Relaxed crystal structures

Ho2(SeO3)3 (P63/m), relaxed in r2SCAN+rVV10:
{"group": "P6_3/m", "cell": {"a": 8.274, "c": 8.033}, "sites": [["Ho", "4f", "1/3", "2/3", 0.0381], ["Se", "6h", 0.2847, 0.0284, 0.25], ["O", "6h", 0.1293, 0.4929, 0.25], ["O", "12i", 0.1629, 0.7601, 0.5863]]}

Rb3Ho2I9 (P63/m), relaxed in r2SCAN+rVV10:
{"group": "P6_3/m", "cell": {"a": 12.644, "c": 11.537}, "sites": [["Ho", "4f", "1/3", "2/3", 0.0727], ["Rb", "6h", 0.415, 0.3633, 0.25], ["I", "6h", 0.1671, 0.4701, 0.25], ["I", "12i", 0.143, 0.6861, 0.5561]]}

Na3Al2H9 (P63/m), relaxed in r2SCAN+rVV10:
{"group": "P6_3/m", "cell": {"a": 8.214, "c": 7.05}, "sites": [["Al", "4f", "1/3", "2/3", 0.0726], ["Na", "6h", 0.4235, 0.3656, 0.25], ["H", "6h", 0.1715, 0.5142, 0.25], ["H", "12i", 0.1652, 0.6885, 0.5435]]}

Li3Al2H9 (P63/m), relaxed in r2SCAN+rVV10:
{"group": "P6_3/m", "cell": {"a": 7.956, "c": 6.859}, "sites": [["Al", "4f", "1/3", "2/3", 0.0664], ["Li", "6h", 0.4999, 0.4043, 0.25], ["H", "6h", 0.1516, 0.5432, 0.25], ["H", "12i", 0.192, 0.7261, 0.5645]]}

Na3Al2H6F3 (P63/m), relaxed in r2SCAN+rVV10:
{"group": "P6_3/m", "cell": {"a": 8.595, "c": 7.29}, "sites": [["Al", "4f", "1/3", "2/3", 0.0644], ["Na", "6h", 0.4448, 0.3738, 0.25], ["F", "6h", 0.1667, 0.5195, 0.25], ["H", "12i", 0.1783, 0.6928, 0.5488]]}

K3Al2H6F3 (P63/m), relaxed in r2SCAN+rVV10:
{"group": "P6_3/m", "cell": {"a": 9.075, "c": 7.65}, "sites": [["Al", "4f", "1/3", "2/3", 0.0703], ["K", "6h", 0.4056, 0.3573, 0.25], ["F", "6h", 0.1887, 0.511, 0.25], ["H", "12i", 0.1747, 0.6729, 0.5348]]}

In3Al2F9 (P63/m), relaxed in r2SCAN+rVV10:
{"group": "P6_3/m", "cell": {"a": 9.358, "c": 7.315}, "sites": [["Al", "4f", "1/3", "2/3", 0.0721], ["In", "6h", 0.3869, 0.3192, 0.25], ["F", "6h", 0.1969, 0.515, 0.25], ["F", "12i", 0.1625, 0.6394, 0.5549]]}

K3Al2F9 (P63/m), relaxed in r2SCAN+rVV10:
{"group": "P6_3/m", "cell": {"a": 9.055, "c": 7.653}, "sites": [["Al", "4f", "1/3", "2/3", 0.0767], ["K", "6h", 0.4067, 0.3506, 0.25], ["F", "6h", 0.1867, 0.5145, 0.25], ["F", "12i", 0.1699, 0.6738, 0.5365]]}

K3Sc2H9 (P63/m), relaxed in r2SCAN:
{"group": "P6_3/m", "cell": {"a": 9.472, "c": 8.357}, "sites": [["Sc", "4f", "1/3", "2/3", 0.0678], ["K", "6h", 0.4075, 0.3586, 0.25], ["H", "6h", 0.2233, 0.5112, 0.25], ["H", "12i", 0.1615, 0.6822, 0.5444]]}

Rb3Al2H3F6 (P63/m), relaxed in r2SCAN+rVV10:
{"group": "P6_3/m", "cell": {"a": 9.527, "c": 7.71}, "sites": [["Al", "4f", "1/3", "2/3", 0.0899], ["Rb", "6h", 0.4078, 0.3517, 0.25], ["H", "6h", 0.1987, 0.5296, 0.25], ["F", "12i", 0.1779, 0.6738, 0.5256]]}

Cs3Al2H3F6 (P63/m), relaxed in r2SCAN+rVV10:
{"group": "P6_3/m", "cell": {"a": 10.059, "c": 7.931}, "sites": [["Al", "4f", "1/3", "2/3", 0.0937], ["Cs", "6h", 0.4027, 0.3466, 0.25], ["H", "6h", 0.2059, 0.5362, 0.25], ["F", "12i", 0.1845, 0.67, 0.5191]]}

Cs3Al2H3F6 (P63/mmc), relaxed in r2SCAN+rVV10:
{"group": "P6_3/mmc", "cell": {"a": 6.234, "c": 14.985}, "sites": [["Cs", "2b", 0, 0, 0.25], ["Cs", "4f", "1/3", "2/3", 0.0765], ["Al", "4f", "1/3", "2/3", 0.8334], ["H", "6h", 0.5456, 0.0912, 0.25], ["F", "12k", 0.8057, 0.6114, 0.1068]]}

Cs3Al2H3F6 (R-3c), relaxed in r2SCAN+rVV10:
{"group": "R-3c", "cell": {"a": 10.711, "c": 14.005}, "sites": [["Cs", "18e", 0.6533, 0, 0.25], ["Al", "12c", 0, 0, 0.1603], ["H", "18e", 0.1215, 0, 0.25], ["F", "36f", 0.8582, 0.0038, 0.1005]]}
